Relaxed structures from a DFT study of the etch step *Hf + *OH + HI(g) → *Hf-I + H2O(g) (HI turning OH into H2O) on amorphous HfO2 with 6.7 OH per nm²

They can include metastable forms and reference structures, such as a clean host or a free molecule. Learned potentials proposed many of the starting structures, and made any amorphous part.

A slab (H15Hf28IO63), relaxed in r2SCAN+rVV10 with the first 49 atoms held:
107
Lattice="11.0452 0 0 -0.3012 10.8186 0 0 0 27.5" pbc="T T F"
H 3.936 6.808 6
O 4.147 7.473 6.655
H 0.503 1.544 7.021
H 2.618 3.776 7.005
O 1.034 0.885 7.479
O 1.971 3.436 7.627
H 6.892 8.544 7.691
O 1.544 9.102 7.869
O 9.528 8.735 8.066
Hf 3.057 7.979 8.209
H 4.377 10.627 8.22
O 2.018 6.307 8.3
O 4.565 9.685 8.312
O 6.901 8.257 8.61
Hf -0.088 9.996 8.559
O 10.165 4.413 8.75
Hf 2.333 1.742 8.914
O 4.261 1.958 8.916
Hf 1.026 4.792 8.981
H 6.879 6.044 8.958
O 9.872 0.572 9.287
O 6.962 5.309 9.578
O 7.571 2.533 9.751
Hf 8.725 8.243 9.782
O 1.72 0.124 9.932
Hf 5.617 9.168 10.042
O 1.548 3.061 10.13
Hf 8.717 4.309 10.109
O 3.958 7.954 10.117
Hf 5.618 2.347 10.356
O 9.403 6.454 10.389
O 10.53 9.066 10.431
O 5.564 0.263 10.567
Hf 8.797 1.012 10.78
O 7.66 9.826 10.836
O 0.983 5.385 10.872
O 5.046 4.194 10.951
O 6.887 7.56 10.973
O 9.74 2.813 11.215
Hf 6.206 5.764 11.69
O 1.466 8.172 11.661
Hf 0.733 10.249 11.7
Hf -0.152 6.857 11.828
Hf 0.517 3.438 11.92
O 7.726 4.499 11.956
O 4.279 2.079 12.061
O 6.846 1.814 12.203
Hf 3.387 7.977 12.179
O 5.192 9.052 12.168
O 9.957 0.163 12.262
O 0.982 1.475 12.336
O 4.171 6.109 12.328
O 2.806 10.167 12.548
Hf 5.154 0.299 12.641
O 10.298 5.039 12.595
Hf 4.03 4.005 12.741
Hf 7.385 8.695 12.748
O 9.413 8.089 12.795
O 2.098 3.854 13.155
O 6.735 6.883 13.465
O 6.684 10.454 13.503
Hf 7.474 3.111 13.629
O 5.757 4.227 13.615
O 0.458 9.909 13.732
O 0.407 6.85 13.919
Hf 10.785 1.058 13.99
O -0.069 3.153 14.199
O 3.028 8.106 14.249
O 8.856 1.723 14.269
O 4.406 0.238 14.517
Hf 10.23 5.147 14.583
O 8.286 4.697 14.792
Hf 10.171 8.597 14.76
O 7.945 8.757 14.836
Hf 2.263 10.098 14.768
H 5.796 4.878 14.879
O 3.189 5.17 15.029
O 1.569 1.241 15.071
O 6.553 1.865 15.127
Hf 1.866 3.332 15.117
Hf 7.908 0.125 15.157
O 3.86 2.852 15.406
Hf 7.439 6.708 15.381
Hf 1.936 6.811 15.381
O 9.627 10.516 15.385
O 9.479 6.833 15.616
O 0.759 5.008 15.835
O 5.889 5.321 15.807
O 0.987 8.603 15.854
Hf 4.931 1.299 16.163
O 3.157 10.598 16.667
O 6.238 10.675 16.708
Hf 4.264 4.69 16.787
O 6.66 7.63 16.96
H 6.149 9.759 17.033
O 2.963 6.43 17.165
O 2.243 3.619 17.413
H 2.674 10.668 17.51
O 5.043 2.852 17.639
H 6.105 7.136 17.584
H 1.563 4.241 17.718
H 3.155 6.886 17.99
H 2.348 2.852 18.134
O 4.942 5.561 18.461
H 4.842 2.645 18.566
H 5.571 5.142 19.053
I 2.699 1.349 19.619

A slab (H15Hf28IO63), relaxed in r2SCAN+rVV10 with the first 49 atoms held:
107
Lattice="11.0452 0 0 -0.3012 10.8186 0 0 0 27.5" pbc="T T F"
H 3.936 6.808 6
O 4.147 7.473 6.655
H 0.503 1.544 7.021
H 2.618 3.776 7.005
O 1.034 0.885 7.479
O 1.971 3.436 7.627
H 6.892 8.544 7.691
O 1.544 9.102 7.869
O 9.528 8.735 8.066
Hf 3.057 7.979 8.209
H 4.377 10.627 8.22
O 2.018 6.307 8.3
O 4.565 9.685 8.312
O 6.901 8.257 8.61
Hf -0.088 9.996 8.559
O 10.165 4.413 8.75
Hf 2.333 1.742 8.914
O 4.261 1.958 8.916
Hf 1.026 4.792 8.981
H 6.879 6.044 8.958
O 9.872 0.572 9.287
O 6.962 5.309 9.578
O 7.571 2.533 9.751
Hf 8.725 8.243 9.782
O 1.72 0.124 9.932
Hf 5.617 9.168 10.042
O 1.548 3.061 10.13
Hf 8.717 4.309 10.109
O 3.958 7.954 10.117
Hf 5.618 2.347 10.356
O 9.403 6.454 10.389
O 10.53 9.066 10.431
O 5.564 0.263 10.567
Hf 8.797 1.012 10.78
O 7.66 9.826 10.836
O 0.983 5.385 10.872
O 5.046 4.194 10.951
O 6.887 7.56 10.973
O 9.74 2.813 11.215
Hf 6.206 5.764 11.69
O 1.466 8.172 11.661
Hf 0.733 10.249 11.7
Hf -0.152 6.857 11.828
Hf 0.517 3.438 11.92
O 7.726 4.499 11.956
O 4.279 2.079 12.061
O 6.846 1.814 12.203
Hf 3.387 7.977 12.179
O 5.192 9.052 12.168
O 9.988 0.166 12.23
O 1.002 1.493 12.348
O 4.185 6.127 12.346
O 10.291 5.047 12.598
O 2.789 10.183 12.56
Hf 5.191 0.305 12.651
Hf 4.034 3.96 12.81
O 9.4 8.108 12.817
Hf 7.387 8.728 12.761
O 2.07 3.999 13.159
O 6.782 6.883 13.453
Hf 7.482 3.14 13.58
O 5.799 4.325 13.602
O 6.713 10.465 13.551
O 0.445 9.899 13.727
O 0.389 6.862 13.926
Hf 10.771 1.062 13.974
O 8.846 1.738 14.197
O -0.069 3.156 14.19
O 3.004 8.109 14.252
O 4.462 0.058 14.54
Hf 10.254 5.136 14.586
O 8.284 4.747 14.758
Hf 10.15 8.601 14.762
Hf 2.243 10.082 14.752
O 3.859 2.816 14.89
H 5.8 4.927 14.875
O 7.902 8.716 14.911
O 6.484 1.888 14.976
O 1.533 1.235 15.069
Hf 1.859 3.31 15.107
O 3.262 5.268 15.093
Hf 7.91 0.237 15.241
Hf 7.476 6.661 15.301
O 9.601 10.508 15.328
Hf 1.906 6.815 15.379
O 9.487 6.822 15.639
O 0.789 5.016 15.816
O 5.897 5.393 15.81
O 0.983 8.625 15.865
Hf 4.825 1.431 15.964
O 3.32 0.017 16.687
O 6.071 10.673 16.706
Hf 4.22 4.854 16.827
O 6.583 7.612 17.071
H 6.332 8.553 17.052
O 2.582 3.465 17.153
O 2.894 6.519 17.231
H 2.635 0.225 17.331
O 5.209 3.01 17.395
H 6.736 0.145 17.558
H 6.167 3.045 17.585
I 8.72 2.025 17.698
H 1.877 3.775 17.734
H 5.955 7.063 17.65
H 2.993 7.035 18.035
O 5.099 5.895 18.379
H 5.728 5.428 18.938

A slab (H13Hf28IO62), relaxed in r2SCAN+rVV10 with the first 49 atoms held:
104
Lattice="11.0452 0 0 -0.3012 10.8186 0 0 0 27.5" pbc="T T F"
H 3.936 6.808 6
O 4.147 7.473 6.655
H 0.503 1.544 7.021
H 2.618 3.776 7.005
O 1.034 0.885 7.479
O 1.971 3.436 7.627
H 6.892 8.544 7.691
O 1.544 9.102 7.869
O 9.528 8.735 8.066
Hf 3.057 7.979 8.209
H 4.377 10.627 8.22
O 2.018 6.307 8.3
O 4.565 9.685 8.312
O 6.901 8.257 8.61
Hf -0.088 9.996 8.559
O 10.165 4.413 8.75
Hf 2.333 1.742 8.914
O 4.261 1.958 8.916
Hf 1.026 4.792 8.981
H 6.879 6.044 8.958
O 9.872 0.572 9.287
O 6.962 5.309 9.578
O 7.571 2.533 9.751
Hf 8.725 8.243 9.782
O 1.72 0.124 9.932
Hf 5.617 9.168 10.042
O 1.548 3.061 10.13
Hf 8.717 4.309 10.109
O 3.958 7.954 10.117
Hf 5.618 2.347 10.356
O 9.403 6.454 10.389
O 10.53 9.066 10.431
O 5.564 0.263 10.567
Hf 8.797 1.012 10.78
O 7.66 9.826 10.836
O 0.983 5.385 10.872
O 5.046 4.194 10.951
O 6.887 7.56 10.973
O 9.74 2.813 11.215
Hf 6.206 5.764 11.69
O 1.466 8.172 11.661
Hf 0.733 10.249 11.7
Hf -0.152 6.857 11.828
Hf 0.517 3.438 11.92
O 7.726 4.499 11.956
O 4.279 2.079 12.061
O 6.846 1.814 12.203
Hf 3.387 7.977 12.179
O 5.192 9.052 12.168
O 9.948 0.172 12.267
O 0.98 1.479 12.339
O 4.184 6.119 12.34
O 2.789 10.184 12.546
Hf 5.159 0.301 12.641
O 10.286 5.039 12.584
Hf 7.391 8.696 12.746
Hf 4.039 3.989 12.804
O 9.408 8.104 12.805
O 2.085 3.922 13.146
O 6.78 6.864 13.467
O 6.71 10.459 13.484
Hf 7.467 3.131 13.596
O 5.793 4.3 13.628
O 0.442 9.906 13.726
O 0.403 6.858 13.907
Hf 10.778 1.064 13.987
O -0.07 3.156 14.199
O 3.012 8.112 14.239
O 8.854 1.749 14.299
O 4.455 0.073 14.535
Hf 10.248 5.149 14.567
O 8.278 4.735 14.805
Hf 10.166 8.607 14.763
Hf 2.245 10.079 14.76
H 5.738 5.003 14.944
O 7.898 8.73 14.868
O 6.513 1.867 14.994
O 3.211 5.225 15.033
Hf 7.893 0.15 15.15
O 1.552 1.225 15.065
O 3.885 2.845 15.114
Hf 1.865 3.321 15.131
Hf 7.483 6.646 15.343
Hf 1.934 6.795 15.366
O 9.602 10.514 15.377
O 9.495 6.829 15.592
O 0.755 5.033 15.812
O 5.841 5.452 15.863
O 0.984 8.625 15.851
Hf 4.891 1.366 16.031
O 6.553 0.076 16.75
O 3.087 10.736 16.696
Hf 4.172 4.713 16.853
O 2.386 3.538 17.201
O 2.952 6.503 17.177
H 6.199 10.071 17.269
H 2.779 0.025 17.432
O 5.048 2.829 17.506
H 1.697 4.045 17.646
H 2.991 6.961 18.019
I 7.052 7.768 18.015
H 5.459 2.98 18.362
O 4.808 5.189 18.648
H 5.219 6.001 18.958

A slab (H13Hf28IO62), relaxed in r2SCAN+rVV10 with the first 49 atoms held:
104
Lattice="11.0452 0 0 -0.3012 10.8186 0 0 0 27.5" pbc="T T F"
H 3.936 6.808 6
O 4.147 7.473 6.655
H 0.503 1.544 7.021
H 2.618 3.776 7.005
O 1.034 0.885 7.479
O 1.971 3.436 7.627
H 6.892 8.544 7.691
O 1.544 9.102 7.869
O 9.528 8.735 8.066
Hf 3.057 7.979 8.209
H 4.377 10.627 8.22
O 2.018 6.307 8.3
O 4.565 9.685 8.312
O 6.901 8.257 8.61
Hf -0.088 9.996 8.559
O 10.165 4.413 8.75
Hf 2.333 1.742 8.914
O 4.261 1.958 8.916
Hf 1.026 4.792 8.981
H 6.879 6.044 8.958
O 9.872 0.572 9.287
O 6.962 5.309 9.578
O 7.571 2.533 9.751
Hf 8.725 8.243 9.782
O 1.72 0.124 9.932
Hf 5.617 9.168 10.042
O 1.548 3.061 10.13
Hf 8.717 4.309 10.109
O 3.958 7.954 10.117
Hf 5.618 2.347 10.356
O 9.403 6.454 10.389
O 10.53 9.066 10.431
O 5.564 0.263 10.567
Hf 8.797 1.012 10.78
O 7.66 9.826 10.836
O 0.983 5.385 10.872
O 5.046 4.194 10.951
O 6.887 7.56 10.973
O 9.74 2.813 11.215
Hf 6.206 5.764 11.69
O 1.466 8.172 11.661
Hf 0.733 10.249 11.7
Hf -0.152 6.857 11.828
Hf 0.517 3.438 11.92
O 7.726 4.499 11.956
O 4.279 2.079 12.061
O 6.846 1.814 12.203
Hf 3.387 7.977 12.179
O 5.192 9.052 12.168
O 9.954 0.159 12.264
O 0.979 1.475 12.337
O 4.172 6.11 12.329
O 2.797 10.172 12.55
Hf 5.158 0.302 12.636
O 10.298 5.037 12.595
Hf 7.384 8.698 12.742
Hf 4.028 4.005 12.77
O 9.41 8.09 12.783
O 2.091 3.86 13.161
O 6.734 6.887 13.471
O 6.688 10.458 13.488
Hf 7.475 3.124 13.619
O 5.768 4.25 13.632
O 0.453 9.899 13.729
O 0.393 6.869 13.915
Hf 10.784 1.057 13.987
O -0.076 3.149 14.224
O 3.022 8.101 14.24
O 8.858 1.724 14.26
O 4.42 0.166 14.526
Hf 10.219 5.152 14.579
Hf 10.158 8.592 14.746
O 8.275 4.698 14.805
O 7.955 8.768 14.815
Hf 2.253 10.078 14.758
H 5.798 4.888 14.949
O 3.215 5.174 15.008
Hf 7.918 0.123 15.14
O 1.57 1.22 15.066
O 6.558 1.855 15.087
Hf 1.846 3.306 15.158
O 3.899 2.857 15.33
Hf 7.419 6.705 15.381
Hf 1.93 6.799 15.371
O 9.634 10.517 15.391
O 9.459 6.837 15.611
O 0.753 5.048 15.804
O 5.868 5.332 15.877
O 1.002 8.602 15.86
Hf 4.946 1.296 16.109
O 3.122 10.655 16.702
O 6.245 10.679 16.695
Hf 4.166 4.614 16.75
O 6.675 7.748 16.914
H 6.178 9.743 16.979
O 3.01 6.43 17.145
O 2.333 3.572 17.236
H 2.556 10.656 17.478
O 5.06 2.788 17.583
H 6.226 7.296 17.643
H 1.671 4.129 17.661
H 3.109 6.867 17.996
H 5.476 2.911 18.442
I 5.144 5.526 19.389
